Relaxed crystal structures

As4Se2S (R-3m), relaxed in r2SCAN+D4:
{"group": "R-3m", "cell": {"a": 3.695, "c": 40.429}, "sites": [["As", "6c", 0, 0, 0.1502], ["As", "6c", 0, 0, 0.2929], ["Se", "6c", 0, 0, 0.4104], ["S", "3a", 0, 0, 0]]}
